Relaxed structures from a DFT study of O on P's site next to interstitial H in InP (F-43m)

They can include metastable forms, forms that only their symmetry keeps from distorting, and reference structures, such as a clean host or a free molecule. Many lattices were held, and may come from another functional. Learned potentials proposed many of the starting structures, and made any amorphous part.

A supercell with the defect (1 H, 108 In, 1 O and 107 P atoms, charge +2), relaxed in r2SCAN:
217
Lattice="0 0 17.7201 0 17.7203 0 -17.7203 0 0" pbc="T T T"
In -2.961 2.943 0.003
In -5.91 5.907 0.001
In -8.857 8.867 0.002
In -2.951 8.877 0.011
In -5.903 11.828 0.018
In -8.841 14.774 0.017
In -5.913 17.712 0.009
P -1.468 16.248 1.448
P -16.24 1.481 1.475
P -10.329 1.471 1.471
P -4.429 1.464 1.487
P -13.28 4.428 1.465
P -7.38 4.425 1.476
P -1.492 4.446 1.46
P -16.232 7.374 1.457
P -10.331 7.384 1.472
P -4.437 7.395 1.471
P -13.277 10.337 1.465
P -7.384 10.346 1.478
P -1.47 10.351 1.49
P -16.228 13.285 1.47
P -10.327 13.291 1.474
P -4.416 13.303 1.496
P -13.273 16.232 1.462
P -7.35 16.231 1.512
In -14.73 0.008 2.916
In -17.711 2.998 2.913
In -11.803 2.955 2.94
In -14.75 5.909 2.937
In -8.854 5.91 2.944
In -2.961 5.928 2.943
In -17.71 8.845 2.929
In -11.801 8.864 2.944
In -5.909 8.873 2.948
In -14.753 11.801 2.941
In -11.797 14.762 2.947
In -0.004 14.763 2.902
In -8.852 17.718 2.944
In -2.95 17.69 2.928
In -5.909 2.948 2.951
In -8.847 11.827 2.956
In -2.952 11.819 2.97
In -5.86 14.771 3.006
P -13.288 1.482 4.427
P -7.372 1.465 4.431
P -1.52 1.514 4.405
P -16.239 4.439 4.425
P -10.325 4.424 4.421
P -4.441 4.446 4.417
P -13.27 7.375 4.42
P -7.389 7.397 4.422
P -1.477 7.392 4.42
P -16.221 10.307 4.408
P -10.331 10.345 4.423
P -4.428 10.34 4.436
P -13.281 13.285 4.418
P -7.37 13.298 4.445
P -1.422 13.29 4.44
P -16.22 16.207 4.408
P -10.331 16.245 4.423
P -4.346 16.241 4.514
In -17.448 0.285 5.633
In -11.794 0.012 5.891
In -8.855 2.947 5.897
In -14.728 2.998 5.897
In -2.949 3.028 5.912
In -17.705 5.938 5.89
In -11.792 5.904 5.899
In -5.918 5.927 5.898
In -14.743 8.845 5.897
In -8.872 8.862 5.903
In -2.958 8.853 5.905
In -17.7 11.751 5.887
In -11.809 11.807 5.903
In -5.927 11.787 5.913
In -2.932 14.654 5.938
In -14.716 14.762 5.913
In -8.874 14.76 5.904
In -5.931 17.69 5.91
P -4.454 1.514 7.338
P -16.251 13.287 7.332
P -16.219 1.513 7.425
P -10.334 1.481 7.382
P -13.274 4.445 7.398
P -7.4 4.448 7.37
P -1.477 4.481 7.383
P -16.233 7.391 7.383
P -10.346 7.393 7.387
P -4.443 7.391 7.384
P -13.302 10.349 7.379
P -7.397 10.326 7.397
P -1.478 10.326 7.385
P -10.337 13.282 7.384
P -4.444 13.256 7.419
P -13.261 16.247 7.376
P -7.408 16.243 7.392
O -1.748 15.592 7.659
H -2.424 15.398 8.335
In -5.954 14.747 8.849
In -0.03 14.652 8.84
In -8.877 0.009 8.872
In -11.817 2.939 8.866
In -5.943 2.996 8.869
In -0.008 3.026 8.853
In -14.758 5.926 8.866
In -8.886 5.907 8.866
In -2.97 5.938 8.876
In -5.933 8.84 8.874
In -11.824 8.875 8.86
In 0.001 8.851 8.864
In -14.781 11.815 8.862
In -8.871 11.806 8.87
In -2.977 11.752 8.884
In -11.8 14.758 8.862
In -14.743 17.688 8.855
In -3.173 0.258 9.078
P -13.302 1.46 10.335
P -7.379 1.475 10.338
P -16.234 4.444 10.346
P -10.345 4.415 10.342
P -4.435 4.439 10.341
P -13.285 7.392 10.343
P -1.478 7.39 10.349
P -16.25 10.337 10.336
P -10.35 10.343 10.345
P -13.308 13.302 10.324
P -16.327 16.241 10.254
P -10.339 16.242 10.342
P -4.425 16.196 10.335
P -1.433 1.513 10.36
P -7.406 7.371 10.351
P -4.454 10.303 10.362
P -7.391 13.279 10.352
P -1.511 13.254 10.352
In -14.768 2.945 11.812
In -8.867 2.947 11.825
In -2.963 2.996 11.849
In -17.712 5.925 11.823
In -11.815 5.903 11.815
In -5.925 5.905 11.832
In -2.966 8.841 11.841
In -14.761 8.87 11.817
In -8.876 8.863 11.822
In -11.831 11.827 11.811
In -5.92 11.796 11.829
In -0.004 11.786 11.835
In -14.818 14.77 11.768
In -8.873 14.76 11.82
In -11.823 17.709 11.817
In -5.926 17.717 11.833
In -0.005 17.688 11.837
In -2.94 14.745 11.864
P -16.246 1.461 13.278
P -10.344 1.464 13.29
P -4.43 1.475 13.287
P -13.293 4.422 13.283
P -7.396 4.423 13.301
P -1.464 4.447 13.306
P -16.235 7.393 13.295
P -10.345 7.381 13.292
P -4.443 7.371 13.313
P -13.291 10.345 13.29
P -7.398 10.333 13.305
P -1.487 10.325 13.305
P -16.256 13.296 13.279
P -10.346 13.29 13.291
P -4.442 13.278 13.301
P -13.325 16.229 13.257
P -7.387 16.23 13.295
P -1.483 16.241 13.317
In -11.83 14.773 14.748
In -2.965 0.009 14.785
In -17.712 2.945 14.76
In -5.919 2.948 14.773
In -11.812 2.955 14.763
In -14.757 5.907 14.759
In -8.868 5.915 14.773
In -2.958 5.908 14.793
In -17.713 8.859 14.778
In -11.815 8.865 14.763
In -5.915 8.863 14.783
In -14.766 11.825 14.756
In -8.869 11.819 14.776
In -2.959 11.804 14.781
In -17.715 14.758 14.783
In -5.911 14.76 14.781
In -14.758 17.715 14.758
In -8.866 17.717 14.771
P -13.285 1.469 16.235
P -7.386 1.466 16.25
P -1.475 1.482 16.242
P -16.234 4.422 16.23
P -10.338 4.428 16.24
P -13.286 7.384 16.236
P -16.234 10.344 16.238
P -10.337 10.334 16.243
P -13.285 13.291 16.235
P -1.474 13.282 16.247
P -16.235 16.244 16.239
P -10.332 16.227 16.239
P -4.435 16.243 16.248
P -4.436 4.418 16.25
P -7.387 7.382 16.25
P -1.478 7.394 16.254
P -4.438 10.343 16.259
P -7.384 13.29 16.254
In -17.705 0.012 17.7
In -14.753 2.954 17.709
In -8.86 2.957 17.715
In -17.711 5.903 17.698
In -11.806 5.914 17.712
In -14.756 8.863 17.709
In -17.711 11.807 17.718
In -11.803 11.818 17.711
In -14.758 14.762 17.706
In -2.955 14.758 17.707
In -11.798 17.718 17.705

A supercell with the defect (108 In, 1 O and 107 P atoms, charge +1), relaxed in r2SCAN:
216
Lattice="0 0 17.7201 0 17.7203 0 -17.7203 0 0" pbc="T T T"
In -14.807 2.914 0.002
In -8.859 2.953 0.003
In -11.826 5.895 0.006
In -5.907 5.906 0.004
In -0.003 5.911 0.003
In -14.767 8.862 0.004
In -8.849 8.873 0.006
In -2.951 8.856 0.003
In -11.816 11.814 0.004
In -5.867 11.854 0.001
In -8.865 14.769 0.003
In -11.81 17.718 0.003
In -2.828 14.893 0.124
In -0.124 17.597 0.124
P -16.307 1.413 1.49
P -4.367 1.413 1.462
P -10.337 1.476 1.477
P -13.318 4.402 1.472
P -7.356 4.403 1.482
P -1.477 4.431 1.476
P -16.244 7.383 1.477
P -10.337 7.384 1.477
P -4.43 7.384 1.477
P -1.476 10.336 1.477
P -13.318 10.364 1.482
P -7.356 10.365 1.472
P -10.337 13.29 1.477
P -16.308 13.355 1.465
P -4.365 13.354 1.489
P -13.289 16.243 1.477
P -7.384 16.244 1.476
O -1.476 16.243 1.477
In -0.126 14.893 2.827
In -2.829 17.595 2.826
In -8.848 5.895 2.948
In -11.825 8.872 2.949
In -5.906 8.862 2.95
In -14.756 0.002 2.957
In -5.867 2.913 2.952
In -17.718 2.964 2.957
In -11.816 2.953 2.95
In -14.768 5.904 2.95
In -2.951 5.911 2.951
In -0.002 8.856 2.951
In -8.858 11.814 2.95
In -2.956 11.802 2.956
In -14.807 11.854 2.952
In -11.809 14.769 2.951
In -5.918 14.764 2.956
In -8.865 17.717 2.95
P -1.465 1.411 4.365
P -13.291 1.477 4.432
P -7.374 1.467 4.42
P -16.243 4.429 4.431
P -10.335 4.426 4.426
P -4.42 4.42 4.42
P -13.294 7.385 4.426
P -7.38 7.382 4.426
P -1.477 7.383 4.43
P -16.253 10.346 4.421
P -10.338 10.34 4.426
P -4.431 10.338 4.431
P -13.3 13.3 4.421
P -7.382 13.289 4.431
P -1.489 13.355 4.365
P -10.336 16.243 4.43
P -4.365 16.231 4.365
P -16.309 16.256 4.365
In -17.718 0.003 5.917
In -5.866 -0.002 5.866
In -8.854 2.948 5.901
In -2.952 2.913 5.866
In -14.765 2.955 5.909
In -11.812 5.908 5.903
In -5.901 5.9 5.901
In -0.004 5.904 5.906
In -14.772 8.867 5.902
In -8.861 8.859 5.903
In -2.95 8.862 5.906
In -11.82 11.819 5.902
In -5.908 11.812 5.909
In -0.001 11.854 5.866
In -14.807 14.768 5.867
In -8.857 14.77 5.906
In -2.956 14.764 5.917
In -11.816 17.716 5.906
P -16.243 1.477 7.382
P -10.335 1.472 7.38
P -4.421 1.467 7.373
P -13.29 4.43 7.384
P -7.38 4.427 7.38
P -1.482 4.402 7.356
P -16.248 7.385 7.38
P -10.337 7.384 7.382
P -4.426 7.381 7.38
P -13.293 10.34 7.381
P -7.384 10.336 7.384
P -1.471 10.365 7.356
P -16.253 13.3 7.374
P -10.338 13.294 7.38
P -4.431 13.289 7.382
P -13.318 16.238 7.356
P -7.355 16.249 7.356
P -1.477 16.243 7.384
In -2.948 5.895 8.848
In -0.005 8.872 8.848
In -11.825 14.772 8.848
In -8.848 17.714 8.848
In -11.813 2.949 8.861
In -5.901 2.948 8.853
In -0.004 2.952 8.858
In -14.771 5.908 8.861
In -8.859 5.906 8.859
In -11.815 8.861 8.859
In -5.903 8.859 8.861
In -14.772 11.819 8.854
In -8.861 11.817 8.861
In -2.95 11.814 8.858
In -5.906 14.771 8.858
In -0.003 14.769 8.864
In -14.768 17.716 8.858
In -2.951 17.718 8.864
P -13.294 1.472 10.338
P -7.38 1.473 10.334
P -1.477 1.476 10.337
P -16.248 4.426 10.338
P -10.337 4.429 10.336
P -4.426 4.427 10.334
P -13.292 7.383 10.337
P -7.382 7.384 10.336
P -1.477 7.383 10.336
P -16.248 10.34 10.335
P -10.337 10.338 10.337
P -4.426 10.341 10.338
P -13.294 13.294 10.335
P -7.38 13.295 10.338
P -1.477 13.29 10.337
P -16.244 16.243 10.337
P -10.337 16.244 10.337
P -4.43 16.244 10.337
In -14.772 2.948 11.82
In -8.862 2.95 11.812
In -2.95 2.953 11.815
In -11.815 5.906 11.814
In -5.903 5.908 11.812
In -0.005 5.895 11.825
In -14.77 8.859 11.812
In -8.859 8.861 11.814
In -2.948 8.872 11.825
In -11.812 11.817 11.812
In -5.901 11.819 11.82
In -0.004 11.814 11.816
In -14.768 14.77 11.815
In -8.848 14.772 11.825
In -2.951 14.77 11.809
In -11.826 17.714 11.825
In -5.907 17.717 11.815
In -0.003 17.718 11.809
P -16.253 1.467 13.3
P -10.339 1.473 13.293
P -4.432 1.479 13.29
P -13.293 4.427 13.293
P -7.385 4.432 13.289
P -1.472 4.403 13.317
P -16.248 7.382 13.294
P -10.337 7.384 13.291
P -4.426 7.386 13.293
P -13.29 10.336 13.289
P -7.381 10.34 13.293
P -1.482 10.364 13.318
P -16.242 13.289 13.291
P -10.335 13.294 13.294
P -4.42 13.3 13.3
P -13.318 16.248 13.318
P -7.356 16.239 13.318
P -1.477 16.244 13.29
In -14.807 -0.001 14.807
In -2.957 0.004 14.754
In -11.82 2.948 14.772
In -0.001 2.914 14.806
In -5.91 2.956 14.764
In -14.772 5.9 14.772
In -8.862 5.909 14.77
In -2.95 5.906 14.767
In -11.812 8.859 14.771
In -5.901 8.867 14.772
In -0.004 8.862 14.767
In -14.765 11.811 14.765
In -8.854 11.819 14.772
In -2.952 11.854 14.807
In -17.717 14.764 14.755
In -11.816 14.77 14.767
In -5.867 14.768 14.807
In -8.859 17.717 14.767
P -7.384 1.479 16.241
P -10.339 4.427 16.247
P -4.432 4.431 16.241
P -13.294 7.382 16.248
P -7.38 7.386 16.248
P -1.477 7.384 16.244
P -16.242 10.337 16.243
P -10.335 10.341 16.248
P -13.291 13.289 16.243
P -10.337 16.244 16.244
P -1.49 1.414 16.306
P -13.3 1.467 16.253
P -16.253 4.421 16.253
P -4.42 10.347 16.253
P -7.374 13.3 16.253
P -1.463 13.354 16.308
P -16.307 16.23 16.307
P -4.366 16.257 16.307
In -5.919 0.004 17.716
In -2.957 2.966 17.716
In -17.717 11.802 17.718
In -14.755 14.764 17.718
